Relaxed crystal structures

NdCuBi2 (P4/nmm), relaxed in r2SCAN+rVV10:
{"group": "P4/nmm", "origin": 2, "cell": {"a": 4.525, "c": 9.92}, "sites": [["Nd", "2c", 0.25, 0.25, 0.2383], ["Cu", "2a", 0.75, 0.25, 0], ["Bi", "2b", 0.75, 0.25, 0.5], ["Bi", "2c", 0.25, 0.25, 0.8449]]}

LaCuAs2 (P4/nmm), relaxed in r2SCAN+rVV10:
{"group": "P4/nmm", "origin": 2, "cell": {"a": 3.995, "c": 10.341}, "sites": [["La", "2c", 0.25, 0.25, 0.2599], ["Cu", "2a", 0.75, 0.25, 0], ["As", "2b", 0.75, 0.25, 0.5], ["As", "2c", 0.25, 0.25, 0.8575]]}

AcCuAs2 (P21/m), relaxed in r2SCAN+rVV10:
{"group": "P2_1/m", "cell": {"a": 4.141, "b": 4.093, "c": 10.586, "beta": 91.65}, "sites": [["Ac", "2e", 0.2664, 0.25, 0.2557], ["Cu", "2e", 0.7514, 0.25, 0], ["As", "2e", 0.8101, 0.25, 0.4962], ["As", "2e", 0.2419, 0.25, 0.8653]]}

LaCuBi2 (P4/nmm), relaxed in r2SCAN+rVV10:
{"group": "P4/nmm", "origin": 2, "cell": {"a": 4.564, "c": 10.126}, "sites": [["La", "2c", 0.25, 0.25, 0.2386], ["Cu", "2a", 0.75, 0.25, 0], ["Bi", "2b", 0.75, 0.25, 0.5], ["Bi", "2c", 0.25, 0.25, 0.8495]]}

AcCuAs2 (I4/mmm), relaxed in r2SCAN+rVV10:
{"group": "I4/mmm", "cell": {"a": 4.083, "c": 21.235}, "sites": [["Ac", "4e", 0, 0, 0.1193], ["Cu", "4d", 0, 0.5, 0.25], ["As", "4c", 0, 0.5, 0], ["As", "4e", 0, 0, 0.3171]]}

AcCuSb2 (I4/mmm), relaxed in PBEsol:
{"group": "I4/mmm", "cell": {"a": 4.426, "c": 21.043}, "sites": [["Ac", "4e", 0, 0, 0.1264], ["Cu", "4d", 0, 0.5, 0.25], ["Sb", "4c", 0, 0.5, 0], ["Sb", "4e", 0, 0, 0.3191]]}

YCuAs2 (P4/nmm), relaxed in r2SCAN+rVV10:
{"group": "P4/nmm", "origin": 2, "cell": {"a": 3.872, "c": 9.868}, "sites": [["Y", "2c", 0.25, 0.25, 0.2639], ["Cu", "2a", 0.75, 0.25, 0], ["As", "2b", 0.75, 0.25, 0.5], ["As", "2c", 0.25, 0.25, 0.8424]]}

AcCuAs2 (Imm2), relaxed in r2SCAN+rVV10:
{"group": "Imm2", "cell": {"a": 4.093, "b": 21.14, "c": 4.133}, "sites": [["Ac", "4d", 0, 0.1217, 0], ["Cu", "4d", 0, 0.2503, 0.5012], ["As", "4d", 0, 0.3175, 0.0004], ["As", "2a", 0, 0, 0.5214], ["As", "2b", 0, 0.5, 0.4046]]}

AcCuBi2 (I4/mmm), relaxed in r2SCAN+rVV10:
{"group": "I4/mmm", "cell": {"a": 4.651, "c": 20.874}, "sites": [["Ac", "4e", 0, 0, 0.13], ["Cu", "4d", 0, 0.5, 0.25], ["Bi", "4c", 0, 0.5, 0], ["Bi", "4e", 0, 0, 0.3205]]}
